BaCuTiH6 (F-43m)

BaCuTiH6 was derived from SrCuTiH6 (F-43m; itself a randomly generated crystal) by replacing Sr by Ba.

Method
The geometry is from PBEsol (GPAW, 550 eV cutoff) under symmetry constraints. Values from the machine-learned potential PET-OMat-S follow a separate relaxation.

Computing times, on virtual CPUs of a shared Intel Xeon server
Method | k-points | One run
PBEsol (GPAW) | 8×8×8 | 96 s on 2 CPUs
PET-OMat-S | n/a | under 1 s on 1 CPU
One run is the wall time to compute the 9-atom cell from scratch, at fixed geometry with those k-points, plus any analysis of its bands, orbitals and charges, which differs between methods.

The density of states is a broadened average over interpolated bands, and can be 20% or more from the value at the Fermi level itself. Bulk BaCuTiH6 was computed with parallel spins. At its relaxed geometry under PBEsol, one antiparallel start ends about 25 meV per magnetic atom higher, and no other order was tried.

Structure
data_BaCuTiH6
_symmetry_space_group_name_H-M 'F-43m'
_symmetry_Int_Tables_number 216
_cell_length_a 7.575
_cell_length_b 7.575
_cell_length_c 7.575
_cell_angle_alpha 90
_cell_angle_beta 90
_cell_angle_gamma 90
loop_
_atom_site_label
_atom_site_fract_x
_atom_site_fract_y
_atom_site_fract_z
H1 0.0065 0.25 0.25
Ti1 0.25 0.25 0.75
Cu1 0.25 0.25 0.25
Ba1 0 0 0.5

Properties
Formation energy (eV/atom): PBEsol gives −0.026, PET-OMat-S gives −0.036
Spin moment per atom (μB): PBEsol gives 0.11
Volume per atom (Å³): PBEsol gives 12.07, PET-OMat-S gives 12.73
Bulk modulus (GPa): PET-OMat-S gives 48
Density of states at E_F (states/eV per atom): PBEsol gives 0.85

It has no band gap in PBEsol, and the states at the Fermi level are mainly Ti d.

Stability
At 0 K, PET-OMat-S finds no imaginary vibration in a supercell of 72 atoms.